Relaxed structures from a DFT study of an adlayer of CH3C on Mo(110)

They can include metastable forms and reference structures, such as a clean host or a free molecule. Learned potentials proposed many of the starting structures, and made any amorphous part.

A slab (C12H18Mo64), relaxed in rev-vdW-DF2 with the first 32 atoms held:
94
Lattice="10.9074 0 0 -3.6358 10.2836 0 0 0 25" pbc="T T F"
Mo 0 0 6
Mo 2.727 0 6
Mo 5.454 0 6
Mo 8.181 0 6
Mo -0.909 2.571 6
Mo 1.818 2.571 6
Mo 4.545 2.571 6
Mo 7.272 2.571 6
Mo -1.818 5.142 6
Mo 0.909 5.142 6
Mo 3.636 5.142 6
Mo 6.363 5.142 6
Mo -2.727 7.713 6
Mo 0 7.713 6
Mo 2.727 7.713 6
Mo 5.454 7.713 6
Mo 0.909 1.285 8.226
Mo 3.636 1.285 8.226
Mo 6.363 1.285 8.226
Mo 9.089 1.285 8.226
Mo 0 3.856 8.226
Mo 2.727 3.856 8.226
Mo 5.454 3.856 8.226
Mo 8.181 3.856 8.226
Mo -0.909 6.427 8.226
Mo 1.818 6.427 8.226
Mo 4.545 6.427 8.226
Mo 7.272 6.427 8.226
Mo -1.818 8.998 8.226
Mo 0.909 8.998 8.226
Mo 3.636 8.998 8.226
Mo 6.363 8.998 8.226
Mo 5.464 0.02 10.434
Mo 4.527 2.551 10.411
Mo 6.381 5.161 10.411
Mo -2.706 7.724 10.444
Mo 5.443 7.693 10.434
Mo -0.929 10.272 10.444
Mo 10.895 0.003 10.481
Mo 1.808 2.586 10.463
Mo 7.265 2.567 10.499
Mo 9.977 2.555 10.466
Mo -1.808 5.126 10.463
Mo 3.642 5.146 10.499
Mo 0.931 5.157 10.466
Mo 0.013 7.71 10.481
Mo 2.733 7.732 10.459
Mo 4.539 10.264 10.459
Mo 3.601 1.257 12.609
Mo 6.338 1.289 12.632
Mo 4.57 6.424 12.632
Mo 7.307 6.456 12.609
Mo 0.939 8.992 12.648
Mo 3.636 8.998 12.593
Mo 6.333 9.004 12.648
Mo 0.946 1.285 12.696
Mo 9.066 1.319 12.695
Mo 2.743 3.815 12.685
Mo 0 3.857 12.712
Mo 5.454 3.856 12.668
Mo 8.164 3.898 12.685
Mo -0.945 6.428 12.697
Mo 1.843 6.393 12.695
Mo -1.818 8.998 12.662
C 4.603 2.489 13.953
C 9.609 2.863 14.022
C 1.298 4.849 14.022
C 6.306 5.224 13.953
C -0.226 7.943 13.972
C -3.41 10.054 13.972
C 4.55 2.28 15.448
C 6.359 5.432 15.448
C 9.486 2.756 15.521
C 1.424 4.957 15.521
C -0.262 7.873 15.481
C -3.37 10.124 15.481
H 3.849 1.476 15.74
H 7.063 6.234 15.739
H 8.907 1.869 15.837
H 5.547 1.998 15.835
H 5.364 5.718 15.835
H 2.003 5.844 15.836
H 0.824 0.72 15.852
H 8.955 3.641 15.918
H 1.955 4.072 15.917
H -0.819 6.993 15.854
H 0.751 7.838 15.915
H -0.76 8.769 15.889
H -2.872 9.228 15.887
H 6.526 10.159 15.917
H -0.44 2.712 16.022
H 4.243 3.202 15.973
H 6.664 4.509 15.972
H 0.443 5 16.023

A slab (C12H18Mo64), relaxed in rev-vdW-DF2 with the first 32 atoms held:
94
Lattice="10.9074 0 0 -3.6358 10.2836 0 0 0 25" pbc="T T F"
Mo 0 0 6
Mo 2.727 0 6
Mo 5.454 0 6
Mo 8.181 0 6
Mo -0.909 2.571 6
Mo 1.818 2.571 6
Mo 4.545 2.571 6
Mo 7.272 2.571 6
Mo -1.818 5.142 6
Mo 0.909 5.142 6
Mo 3.636 5.142 6
Mo 6.363 5.142 6
Mo -2.727 7.713 6
Mo 0 7.713 6
Mo 2.727 7.713 6
Mo 5.454 7.713 6
Mo 0.909 1.285 8.226
Mo 3.636 1.285 8.226
Mo 6.363 1.285 8.226
Mo 9.089 1.285 8.226
Mo 0 3.856 8.226
Mo 2.727 3.856 8.226
Mo 5.454 3.856 8.226
Mo 8.181 3.856 8.226
Mo -0.909 6.427 8.226
Mo 1.818 6.427 8.226
Mo 4.545 6.427 8.226
Mo 7.272 6.427 8.226
Mo -1.818 8.998 8.226
Mo 0.909 8.998 8.226
Mo 3.636 8.998 8.226
Mo 6.363 8.998 8.226
Mo 5.464 0.009 10.439
Mo 4.531 2.546 10.418
Mo -0.889 2.595 10.438
Mo 9.084 5.13 10.438
Mo 6.381 5.163 10.417
Mo 0.008 7.707 10.447
Mo -0.93 10.277 10.45
Mo 4.53 10.258 10.438
Mo 10.893 0.01 10.527
Mo 1.813 2.59 10.473
Mo 7.269 2.572 10.507
Mo 3.651 5.131 10.498
Mo 0.931 5.157 10.452
Mo -2.727 7.735 10.45
Mo 2.719 7.687 10.451
Mo 5.434 7.711 10.473
Mo 3.611 1.256 12.613
Mo 0.018 3.859 12.643
Mo -0.922 6.377 12.632
Mo 1.833 6.415 12.632
Mo 7.292 6.46 12.612
Mo 0.95 9.026 12.632
Mo 3.636 8.978 12.644
Mo 0.866 1.276 12.732
Mo 6.332 1.262 12.67
Mo 9.018 1.336 12.701
Mo 2.741 3.825 12.656
Mo 5.462 3.849 12.67
Mo 8.188 3.893 12.669
Mo 4.58 6.422 12.656
Mo -1.743 8.943 12.675
Mo 6.354 9.047 12.736
C 0.112 7.631 13.916
C 8.018 0.084 14
C 4.538 2.545 13.961
C 9.837 2.717 14.001
C 6.364 5.17 13.96
C -3.042 9.865 14.004
C 0.18 7.588 15.431
C 4.381 2.393 15.455
C 9.843 2.953 15.493
C 6.446 5.368 15.455
C -3.045 9.886 15.511
C 4.157 10.265 15.49
H 3.805 1.492 15.733
H 7.132 6.187 15.74
H 8.903 3.439 15.808
H -0.237 3.611 15.813
H 1.022 6.955 15.762
H 3.6 9.353 15.77
H 0.584 0.626 15.923
H 7.212 0.847 15.856
H 3.856 3.267 15.883
H 5.451 5.611 15.87
H -0.74 7.168 15.874
H 0.335 8.591 15.867
H 7.001 9.343 15.939
H -2.135 9.393 15.896
H 5.364 2.324 15.955
H 6.796 4.451 15.962
H 5.109 10.256 16.047
H 9.922 2.011 16.06

A slab (C16H24Mo64), relaxed in rev-vdW-DF2 with the first 32 atoms held:
104
Lattice="10.9074 0 0 -3.6358 10.2836 0 0 0 25" pbc="T T F"
Mo 0 0 6
Mo 2.727 0 6
Mo 5.454 0 6
Mo 8.181 0 6
Mo -0.909 2.571 6
Mo 1.818 2.571 6
Mo 4.545 2.571 6
Mo 7.272 2.571 6
Mo -1.818 5.142 6
Mo 0.909 5.142 6
Mo 3.636 5.142 6
Mo 6.363 5.142 6
Mo -2.727 7.713 6
Mo 0 7.713 6
Mo 2.727 7.713 6
Mo 5.454 7.713 6
Mo 0.909 1.285 8.226
Mo 3.636 1.285 8.226
Mo 6.363 1.285 8.226
Mo 9.089 1.285 8.226
Mo 0 3.856 8.226
Mo 2.727 3.856 8.226
Mo 5.454 3.856 8.226
Mo 8.181 3.856 8.226
Mo -0.909 6.427 8.226
Mo 1.818 6.427 8.226
Mo 4.545 6.427 8.226
Mo 7.272 6.427 8.226
Mo -1.818 8.998 8.226
Mo 0.909 8.998 8.226
Mo 3.636 8.998 8.226
Mo 6.363 8.998 8.226
Mo 2.739 0.016 10.445
Mo 8.192 0.017 10.445
Mo 1.806 2.554 10.445
Mo 7.26 2.554 10.446
Mo -1.806 5.158 10.445
Mo 3.648 5.158 10.445
Mo 2.715 7.696 10.445
Mo 8.169 7.696 10.446
Mo -0.91 2.582 10.463
Mo 4.544 2.582 10.463
Mo 0.91 5.13 10.463
Mo 6.364 5.131 10.463
Mo -0.001 7.724 10.463
Mo 5.452 7.724 10.463
Mo 1.819 10.273 10.463
Mo 7.273 10.273 10.463
Mo 0.874 1.302 12.679
Mo 3.671 1.269 12.679
Mo 6.328 1.302 12.679
Mo 9.125 1.269 12.679
Mo 0 3.855 12.658
Mo 2.727 3.856 12.688
Mo 5.453 3.856 12.658
Mo 8.18 3.857 12.688
Mo -0.873 6.411 12.679
Mo 1.783 6.444 12.679
Mo 4.58 6.411 12.679
Mo 7.237 6.444 12.679
Mo -1.818 8.998 12.688
Mo 0.908 8.998 12.658
Mo 3.635 8.998 12.687
Mo 6.362 8.999 12.658
C 1.482 2.831 14.003
C 6.936 2.832 14.003
C -1.482 4.882 14.002
C 3.971 4.882 14.002
C 2.391 7.974 14.003
C 7.843 7.974 14.003
C -0.574 10.024 14.002
C 4.879 10.025 14.002
C 1.422 2.697 15.502
C 6.878 2.699 15.503
C -1.421 5.018 15.502
C 4.03 5.016 15.502
C 2.332 7.84 15.503
C 7.784 7.839 15.502
C -0.514 10.157 15.502
C 4.939 10.158 15.502
H 3.786 0.694 15.835
H 9.241 0.694 15.835
H 0.758 1.876 15.834
H 6.215 1.878 15.837
H -0.758 5.841 15.832
H 4.692 5.838 15.835
H 1.67 7.017 15.836
H 7.122 7.017 15.834
H 2.129 0.047 15.946
H 7.583 0.049 15.945
H 2.415 2.523 15.946
H 7.872 2.526 15.945
H 1.03 3.627 15.947
H 6.486 3.63 15.947
H -1.026 4.089 15.947
H 4.425 4.086 15.946
H 3.036 5.186 15.945
H 8.493 5.19 15.946
H -2.13 7.669 15.945
H 3.326 7.669 15.946
H 1.938 8.769 15.947
H 7.389 8.769 15.947
H -0.122 9.227 15.947
H 5.33 9.227 15.946

A slab (C16H24Mo64), relaxed in rev-vdW-DF2 with the first 32 atoms held:
104
Lattice="10.9074 0 0 -3.6358 10.2836 0 0 0 25" pbc="T T F"
Mo 0 0 6
Mo 2.727 0 6
Mo 5.454 0 6
Mo 8.181 0 6
Mo -0.909 2.571 6
Mo 1.818 2.571 6
Mo 4.545 2.571 6
Mo 7.272 2.571 6
Mo -1.818 5.142 6
Mo 0.909 5.142 6
Mo 3.636 5.142 6
Mo 6.363 5.142 6
Mo -2.727 7.713 6
Mo 0 7.713 6
Mo 2.727 7.713 6
Mo 5.454 7.713 6
Mo 0.909 1.285 8.226
Mo 3.636 1.285 8.226
Mo 6.363 1.285 8.226
Mo 9.089 1.285 8.226
Mo 0 3.856 8.226
Mo 2.727 3.856 8.226
Mo 5.454 3.856 8.226
Mo 8.181 3.856 8.226
Mo -0.909 6.427 8.226
Mo 1.818 6.427 8.226
Mo 4.545 6.427 8.226
Mo 7.272 6.427 8.226
Mo -1.818 8.998 8.226
Mo 0.909 8.998 8.226
Mo 3.636 8.998 8.226
Mo 6.363 8.998 8.226
Mo 2.721 0.006 10.417
Mo 4.552 2.567 10.417
Mo 9.992 2.577 10.417
Mo 0.917 5.138 10.417
Mo 6.356 5.148 10.417
Mo -2.719 7.709 10.417
Mo 2.721 7.719 10.417
Mo 4.552 10.28 10.417
Mo 0.001 0.001 10.494
Mo 5.454 0.001 10.494
Mo 1.819 2.572 10.494
Mo 7.272 2.572 10.494
Mo -1.817 5.143 10.494
Mo 3.637 5.143 10.494
Mo 0.001 7.714 10.494
Mo 5.454 7.714 10.494
Mo 0.929 1.274 12.666
Mo 3.637 1.288 12.678
Mo 6.345 1.301 12.667
Mo 9.091 1.288 12.678
Mo 8.201 3.845 12.667
Mo 0.002 3.859 12.678
Mo 2.709 3.872 12.667
Mo 5.455 3.858 12.678
Mo -0.927 6.443 12.667
Mo 1.819 6.43 12.678
Mo 4.565 6.415 12.667
Mo 7.273 6.429 12.678
Mo -1.817 9 12.678
Mo 0.929 8.987 12.666
Mo 3.637 9 12.678
Mo 6.345 9.014 12.667
C 2.395 0.238 14.028
C 4.88 2.337 14.028
C 9.667 2.81 14.028
C 1.244 4.909 14.028
C 6.032 5.379 14.028
C -2.392 7.48 14.028
C 2.395 7.951 14.028
C 4.879 10.051 14.028
C 2.255 0.34 15.527
C 5.023 2.239 15.527
C 9.528 2.912 15.528
C 1.387 4.812 15.527
C 5.892 5.48 15.527
C -2.249 7.382 15.527
C 2.255 8.054 15.527
C 5.021 9.954 15.527
H 9.623 0.081 15.87
H 4.959 1.193 15.872
H 2.321 1.387 15.87
H 8.563 2.503 15.874
H 5.99 2.647 15.869
H 1.327 3.765 15.873
H -1.318 3.96 15.869
H 4.925 5.075 15.872
H 2.353 5.223 15.869
H 8.594 6.336 15.873
H 5.959 6.527 15.871
H 1.29 7.645 15.873
H -1.282 7.79 15.869
H 4.962 8.907 15.873
H 2.318 9.102 15.869
H -2.347 10.218 15.872
H 7.866 0.227 16.06
H -0.588 2.356 16.06
H 4.234 2.8 16.061
H 6.681 4.919 16.06
H 0.596 5.37 16.061
H 3.047 7.497 16.06
H 7.87 7.944 16.06
H -0.591 10.064 16.061

A slab (C16H24Mo64), relaxed in rev-vdW-DF2 with the first 32 atoms held:
104
Lattice="10.9074 0 0 -3.6358 10.2836 0 0 0 25" pbc="T T F"
Mo 0 0 6
Mo 2.727 0 6
Mo 5.454 0 6
Mo 8.181 0 6
Mo -0.909 2.571 6
Mo 1.818 2.571 6
Mo 4.545 2.571 6
Mo 7.272 2.571 6
Mo -1.818 5.142 6
Mo 0.909 5.142 6
Mo 3.636 5.142 6
Mo 6.363 5.142 6
Mo -2.727 7.713 6
Mo 0 7.713 6
Mo 2.727 7.713 6
Mo 5.454 7.713 6
Mo 0.909 1.285 8.226
Mo 3.636 1.285 8.226
Mo 6.363 1.285 8.226
Mo 9.089 1.285 8.226
Mo 0 3.856 8.226
Mo 2.727 3.856 8.226
Mo 5.454 3.856 8.226
Mo 8.181 3.856 8.226
Mo -0.909 6.427 8.226
Mo 1.818 6.427 8.226
Mo 4.545 6.427 8.226
Mo 7.272 6.427 8.226
Mo -1.818 8.998 8.226
Mo 0.909 8.998 8.226
Mo 3.636 8.998 8.226
Mo 6.363 8.998 8.226
Mo 2.726 0.001 10.39
Mo 8.177 0.003 10.43
Mo -0.905 2.568 10.43
Mo 4.546 2.57 10.39
Mo 0.905 5.144 10.43
Mo 6.362 5.143 10.39
Mo -2.726 7.712 10.39
Mo 2.731 7.71 10.43
Mo 1.819 2.575 10.501
Mo 7.276 2.573 10.501
Mo 3.632 5.14 10.501
Mo 9.089 5.137 10.501
Mo 0.004 7.715 10.501
Mo 5.454 7.717 10.501
Mo 1.817 10.279 10.501
Mo 7.268 10.282 10.501
Mo 3.636 1.285 12.649
Mo 5.454 3.857 12.649
Mo 7.272 6.428 12.649
Mo -1.818 8.998 12.649
Mo 0.914 1.283 12.672
Mo 6.359 1.289 12.672
Mo 9.09 1.286 12.695
Mo 2.773 3.824 12.688
Mo 0 3.857 12.695
Mo 8.135 3.889 12.688
Mo -0.914 6.431 12.671
Mo 1.818 6.427 12.695
Mo 4.549 6.425 12.672
Mo 0.864 9.031 12.688
Mo 3.636 8.999 12.695
Mo 6.408 8.966 12.688
C 2.66 0.047 14.014
C 7.845 0.237 14.041
C -0.574 2.334 14.041
C 4.613 2.523 14.013
C 6.296 5.19 14.013
C 0.572 5.38 14.041
C 3.06 7.477 14.041
C -2.659 7.665 14.014
C 2.501 0.16 15.51
C 7.765 0.295 15.547
C -0.492 2.277 15.546
C 4.771 2.411 15.509
C 6.137 5.303 15.509
C 0.49 5.439 15.546
C 3.142 7.419 15.546
C -2.5 7.553 15.51
H 2.554 1.206 15.845
H 4.72 1.366 15.845
H 5.738 2.811 15.845
H 5.17 4.903 15.846
H 6.187 6.349 15.844
H 8.354 6.508 15.846
H -1.532 7.951 15.846
H -2.104 10.047 15.845
H 10.344 1.24 15.915
H 7.84 1.331 15.915
H 0.46 2.693 15.915
H -0.463 5.024 15.915
H 3.067 6.383 15.915
H 0.562 6.475 15.914
H 4.095 7.833 15.915
H 3.176 10.166 15.916
H 9.604 2.849 16.032
H 1.3 4.866 16.033
H 2.332 7.994 16.032
H 4.939 10.005 16.032
H 3.983 2.967 16.051
H 6.925 4.749 16.052
H 7.62 8.11 16.052
H -0.349 9.887 16.053

A slab (C18H27Mo64), relaxed in rev-vdW-DF2 with the first 32 atoms held:
109
Lattice="10.9074 0 0 -3.6358 10.2836 0 0 0 25" pbc="T T F"
Mo 0 0 6
Mo 2.727 0 6
Mo 5.454 0 6
Mo 8.181 0 6
Mo -0.909 2.571 6
Mo 1.818 2.571 6
Mo 4.545 2.571 6
Mo 7.272 2.571 6
Mo -1.818 5.142 6
Mo 0.909 5.142 6
Mo 3.636 5.142 6
Mo 6.363 5.142 6
Mo -2.727 7.713 6
Mo 0 7.713 6
Mo 2.727 7.713 6
Mo 5.454 7.713 6
Mo 0.909 1.285 8.226
Mo 3.636 1.285 8.226
Mo 6.363 1.285 8.226
Mo 9.089 1.285 8.226
Mo 0 3.856 8.226
Mo 2.727 3.856 8.226
Mo 5.454 3.856 8.226
Mo 8.181 3.856 8.226
Mo -0.909 6.427 8.226
Mo 1.818 6.427 8.226
Mo 4.545 6.427 8.226
Mo 7.272 6.427 8.226
Mo -1.818 8.998 8.226
Mo 0.909 8.998 8.226
Mo 3.636 8.998 8.226
Mo 6.363 8.998 8.226
Mo 2.733 0.013 10.408
Mo 1.802 2.561 10.439
Mo 4.553 2.58 10.437
Mo 9.999 2.565 10.419
Mo 0.911 5.138 10.438
Mo 3.593 5.132 10.427
Mo 5.457 7.747 10.447
Mo 0.018 0.005 10.463
Mo 7.28 2.562 10.499
Mo -1.811 5.126 10.463
Mo 6.354 5.144 10.466
Mo 0.011 7.705 10.503
Mo 2.735 7.699 10.466
Mo 8.166 7.693 10.457
Mo 1.848 10.269 10.467
Mo 4.541 10.276 10.455
Mo 0.983 1.234 12.639
Mo 3.65 1.337 12.606
Mo 5.332 3.888 12.621
Mo 0.877 9.11 12.634
Mo 9.183 1.273 12.7
Mo 6.446 1.353 12.746
Mo 0.011 3.8 12.68
Mo 2.684 3.832 12.667
Mo 8.141 3.925 12.655
Mo -0.893 6.348 12.679
Mo 4.577 6.407 12.671
Mo 7.31 6.499 12.671
Mo -1.815 8.967 12.699
Mo 6.349 9.032 12.723
Mo 1.833 6.44 12.788
Mo 3.617 8.984 12.762
C 6.705 3.05 13.938
C 2.701 0.059 13.961
C 7.995 0.211 14.041
C -0.371 2.17 14.04
C 3.817 5.013 13.987
C 5.601 7.546 14.004
C 2.053 8.151 14.032
C 0.562 5.263 14.059
C -2.1 7.394 14.057
H 8.408 4.13 14.81
C 7.458 3.564 15.124
C 2.914 0.314 15.436
C 7.849 0.255 15.541
C -0.18 2.031 15.526
C 3.785 4.757 15.471
C 5.665 7.598 15.502
C 1.923 8.234 15.524
H 3.517 1.224 15.624
C 0.526 5.159 15.562
C -2.092 7.415 15.559
H 3.238 3.83 15.727
H 6.888 4.317 15.694
H 6.896 0.751 15.803
H -0.278 0.976 15.839
H 0.826 2.359 15.834
H 7.823 2.779 15.801
H 0.914 7.922 15.837
H 1.131 4.32 15.93
H 4.81 4.631 15.861
H -0.505 4.982 15.911
H 6.221 6.727 15.887
H -1.049 7.45 15.917
H 6.171 8.499 15.891
H 2.062 9.261 15.891
H -0.198 9.759 15.917
H 1.954 0.446 15.961
H 8.655 0.81 16.037
H 3.315 5.58 16.032
H 8.363 6.51 16.005
H 4.662 7.555 15.951
H -2.603 8.292 15.986
H 4.178 9.544 16.001
H -0.899 2.623 16.12
H 0.893 6.057 16.076
H 2.636 7.589 16.068

A slab (C18H27Mo64), relaxed in rev-vdW-DF2 with the first 32 atoms held:
109
Lattice="10.9074 0 0 -3.6358 10.2836 0 0 0 25" pbc="T T F"
Mo 0 0 6
Mo 2.727 0 6
Mo 5.454 0 6
Mo 8.181 0 6
Mo -0.909 2.571 6
Mo 1.818 2.571 6
Mo 4.545 2.571 6
Mo 7.272 2.571 6
Mo -1.818 5.142 6
Mo 0.909 5.142 6
Mo 3.636 5.142 6
Mo 6.363 5.142 6
Mo -2.727 7.713 6
Mo 0 7.713 6
Mo 2.727 7.713 6
Mo 5.454 7.713 6
Mo 0.909 1.285 8.226
Mo 3.636 1.285 8.226
Mo 6.363 1.285 8.226
Mo 9.089 1.285 8.226
Mo 0 3.856 8.226
Mo 2.727 3.856 8.226
Mo 5.454 3.856 8.226
Mo 8.181 3.856 8.226
Mo -0.909 6.427 8.226
Mo 1.818 6.427 8.226
Mo 4.545 6.427 8.226
Mo 7.272 6.427 8.226
Mo -1.818 8.998 8.226
Mo 0.909 8.998 8.226
Mo 3.636 8.998 8.226
Mo 6.363 8.998 8.226
Mo -0.001 0.011 10.446
Mo 5.465 0.002 10.405
Mo 1.8 2.556 10.449
Mo 7.288 2.588 10.449
Mo 3.628 5.142 10.405
Mo 0.009 7.69 10.405
Mo 5.444 7.737 10.404
Mo 4.524 10.269 10.446
Mo -0.908 2.569 10.506
Mo 4.546 2.572 10.485
Mo 0.922 5.143 10.469
Mo 9.094 5.124 10.451
Mo 6.357 5.153 10.486
Mo -2.725 7.714 10.479
Mo 2.724 7.708 10.495
Mo -0.899 10.278 10.487
Mo 7.23 6.446 12.627
Mo -1.765 8.993 12.643
Mo 3.683 1.208 12.654
Mo 9.074 1.278 12.706
Mo 6.376 1.351 12.683
Mo 2.731 3.818 12.681
Mo 0.049 3.891 12.723
Mo 5.402 3.959 12.674
Mo -0.91 6.404 12.68
Mo 1.823 6.364 12.665
Mo 4.522 6.497 12.676
Mo 0.939 8.949 12.673
Mo 6.376 9.036 12.687
Mo 3.645 9.096 12.659
Mo 0.934 1.27 12.763
Mo 8.171 3.876 12.762
C 2.387 2.215 14.04
C 9.949 2.591 13.968
C 6.657 2.978 14.045
C 3.567 5.192 14.018
C 8.603 5.616 14.026
C 0.32 7.432 14.028
C 5.102 8.029 14.024
C -3.138 9.807 14.044
C 1.923 10.235 14.008
C -0.742 2.883 15.43
C 2.592 2.122 15.529
C 6.605 2.958 15.546
C 3.49 5.223 15.525
C 8.318 5.873 15.483
C 0.405 7.265 15.524
C 5.003 8.196 15.519
C -2.926 9.64 15.523
C 2.006 10.192 15.514
H -0.077 3.76 15.589
H 7.227 5.909 15.672
H 3.552 2.576 15.817
H -2.174 6.838 15.806
H 5.361 9.186 15.843
H -1.851 9.559 15.767
H 6.585 0.334 15.889
H 2.608 1.076 15.869
H 5.626 2.594 15.898
H 9.218 3.112 15.936
H 2.59 4.718 15.907
H -0.002 6.296 15.852
H 3.471 6.251 15.911
H 1.453 7.296 15.868
H 3.958 8.116 15.858
H 7.498 8.725 15.896
H 1.942 9.165 15.896
H 4.815 0.471 15.98
H -0.28 2.031 15.951
H 7.361 2.289 15.993
H 6.753 3.958 15.979
H 4.366 4.731 15.983
H 0.314 0.196 16.122
H 1.813 2.638 16.115
H 5.577 7.43 16.072
H -0.134 8.058 16.073
H 8.729 5.102 16.157

A slab (C18H27Mo64), relaxed in rev-vdW-DF2 with the first 32 atoms held:
109
Lattice="10.9074 0 0 -3.6358 10.2836 0 0 0 25" pbc="T T F"
Mo 0 0 6
Mo 2.727 0 6
Mo 5.454 0 6
Mo 8.181 0 6
Mo -0.909 2.571 6
Mo 1.818 2.571 6
Mo 4.545 2.571 6
Mo 7.272 2.571 6
Mo -1.818 5.142 6
Mo 0.909 5.142 6
Mo 3.636 5.142 6
Mo 6.363 5.142 6
Mo -2.727 7.713 6
Mo 0 7.713 6
Mo 2.727 7.713 6
Mo 5.454 7.713 6
Mo 0.909 1.285 8.226
Mo 3.636 1.285 8.226
Mo 6.363 1.285 8.226
Mo 9.089 1.285 8.226
Mo 0 3.856 8.226
Mo 2.727 3.856 8.226
Mo 5.454 3.856 8.226
Mo 8.181 3.856 8.226
Mo -0.909 6.427 8.226
Mo 1.818 6.427 8.226
Mo 4.545 6.427 8.226
Mo 7.272 6.427 8.226
Mo -1.818 8.998 8.226
Mo 0.909 8.998 8.226
Mo 3.636 8.998 8.226
Mo 6.363 8.998 8.226
Mo 2.718 0.023 10.406
Mo -0.9 2.57 10.405
Mo 6.346 5.125 10.449
Mo 0.927 5.157 10.449
Mo 2.728 7.701 10.447
Mo 5.475 7.728 10.447
Mo 8.169 7.71 10.404
Mo 4.554 10.259 10.404
Mo 0.003 0.005 10.495
Mo 5.452 -0.001 10.479
Mo 1.805 2.57 10.469
Mo 4.541 2.588 10.451
Mo 7.278 2.561 10.486
Mo -1.819 5.141 10.484
Mo 3.636 5.144 10.506
Mo -0.009 7.72 10.486
Mo 6.407 1.268 12.628
Mo 0.854 9.003 12.644
Mo 9.113 1.219 12.675
Mo 3.64 1.309 12.682
Mo 0.907 1.35 12.666
Mo 2.68 3.821 12.719
Mo 8.232 3.757 12.672
Mo -0.004 3.897 12.682
Mo 4.561 6.434 12.71
Mo 7.258 6.365 12.683
Mo -0.957 6.507 12.655
Mo 6.351 8.903 12.658
Mo -1.849 9.049 12.673
Mo 3.622 8.96 12.685
Mo 5.465 3.835 12.761
Mo 1.792 6.442 12.764
C 2.412 0.277 14.029
C 5.035 2.093 14.029
C -0.832 2.518 14.019
C 6.975 4.739 14.043
C 3.678 5.122 13.968
C 0.332 5.5 14.042
C 8.068 7.768 14.008
C 2.226 8.188 14.042
C 4.888 9.975 14.023
C 3.458 4.822 15.429
C 2.328 0.439 15.525
C 5.324 1.84 15.485
C -0.751 2.489 15.526
C 7.032 4.755 15.544
C 0.127 5.592 15.53
C 7.979 7.813 15.514
C 2.02 8.353 15.523
C 4.988 9.81 15.517
H 2.8 3.94 15.583
H 6.415 1.809 15.672
H 4.912 0.875 15.813
H -0.833 5.138 15.818
H 0.945 8.426 15.771
H 4.633 8.819 15.844
H 1.28 0.42 15.868
H 2.747 1.401 15.859
H 10.184 1.461 15.912
H 0.148 3 15.903
H 4.407 4.6 15.937
H 8.005 5.137 15.893
H 0.112 6.638 15.872
H 7.046 7.367 15.889
H -2.89 8.843 15.892
H 2.499 9.27 15.893
H 6.034 9.893 15.855
H 9.279 2.975 15.987
H 6.905 3.75 15.975
H 6.265 5.408 15.997
H 2.989 5.668 15.952
H -2.091 7.272 15.985
H 8.05 0.292 16.07
H 0.905 5.075 16.116
H 2.423 7.515 16.119
H -0.781 9.919 16.07
H 4.912 2.612 16.158

A slab (C20H30Mo64), relaxed in rev-vdW-DF2 with the first 32 atoms held:
114
Lattice="10.9074 0 0 -3.6358 10.2836 0 0 0 25" pbc="T T F"
Mo 0 0 6
Mo 2.727 0 6
Mo 5.454 0 6
Mo 8.181 0 6
Mo -0.909 2.571 6
Mo 1.818 2.571 6
Mo 4.545 2.571 6
Mo 7.272 2.571 6
Mo -1.818 5.142 6
Mo 0.909 5.142 6
Mo 3.636 5.142 6
Mo 6.363 5.142 6
Mo -2.727 7.713 6
Mo 0 7.713 6
Mo 2.727 7.713 6
Mo 5.454 7.713 6
Mo 0.909 1.285 8.226
Mo 3.636 1.285 8.226
Mo 6.363 1.285 8.226
Mo 9.089 1.285 8.226
Mo 0 3.856 8.226
Mo 2.727 3.856 8.226
Mo 5.454 3.856 8.226
Mo 8.181 3.856 8.226
Mo -0.909 6.427 8.226
Mo 1.818 6.427 8.226
Mo 4.545 6.427 8.226
Mo 7.272 6.427 8.226
Mo -1.818 8.998 8.226
Mo 0.909 8.998 8.226
Mo 3.636 8.998 8.226
Mo 6.363 8.998 8.226
Mo 2.725 0.017 10.441
Mo -0.893 2.575 10.441
Mo 6.347 5.137 10.441
Mo 2.728 7.696 10.441
Mo 8.158 7.728 10.394
Mo 4.566 10.268 10.394
Mo 5.449 0.001 10.474
Mo 1.797 2.542 10.455
Mo 4.528 2.582 10.479
Mo 7.269 2.575 10.474
Mo -1.815 5.138 10.473
Mo 0.925 5.13 10.479
Mo 3.656 5.171 10.455
Mo 0.004 7.711 10.473
Mo 5.464 7.728 10.459
Mo 7.261 10.269 10.46
Mo 6.444 1.228 12.584
Mo -0.991 6.485 12.583
Mo 6.361 8.998 12.644
Mo 0.903 1.277 12.714
Mo 9.123 1.288 12.679
Mo 2.727 3.857 12.667
Mo 8.181 3.857 12.697
Mo 4.551 6.436 12.713
Mo 7.238 6.426 12.68
Mo -1.828 9.03 12.679
Mo 0.907 8.998 12.697
Mo 3.644 8.966 12.68
Mo 3.655 1.297 12.765
Mo 5.449 3.834 12.764
Mo 0.005 3.879 12.764
Mo 1.798 6.416 12.764
C 5.214 2.097 13.992
C 1.844 2.613 14.002
C 3.608 5.102 14.001
C 0.24 5.616 13.991
C 7.849 7.947 14.018
C 4.871 10.052 14.017
C 9.469 2.826 14.083
C 6.892 4.886 14.083
C 2.309 8.128 14.083
C -0.497 9.873 14.083
C 5.551 1.859 15.435
C -0.099 5.856 15.434
C 1.761 2.491 15.495
C 3.692 5.226 15.495
C 7.745 8.02 15.518
C 4.978 9.979 15.517
C 9.487 2.76 15.583
C 6.873 4.954 15.582
C 2.379 8.134 15.583
C -0.565 9.866 15.583
H 5.541 0.783 15.668
H 6.565 2.22 15.665
H -1.113 5.494 15.664
H -0.09 6.932 15.665
H 1.156 1.631 15.829
H 4.297 6.087 15.827
H 9.574 0.096 15.871
H 2.762 2.367 15.935
H 1.307 3.391 15.937
H 4.146 4.327 15.938
H 2.691 5.351 15.934
H 6.787 7.617 15.876
H 4.929 8.94 15.872
H -3.114 9.059 15.874
H 7.815 0.255 16.03
H 10.072 1.916 15.969
H 8.463 2.629 15.969
H 7.897 5.089 15.97
H 6.286 5.797 15.967
H -2.36 7.462 16.029
H 3.373 7.874 15.967
H -0.336 8.859 15.969
H 2.151 9.141 15.969
H -1.559 10.126 15.969
H 3.777 0.276 16.057
H 4.862 2.352 16.148
H -1.013 3.663 16.056
H 6.467 4.052 16.057
H 0.59 5.365 16.149
H 1.673 7.441 16.058
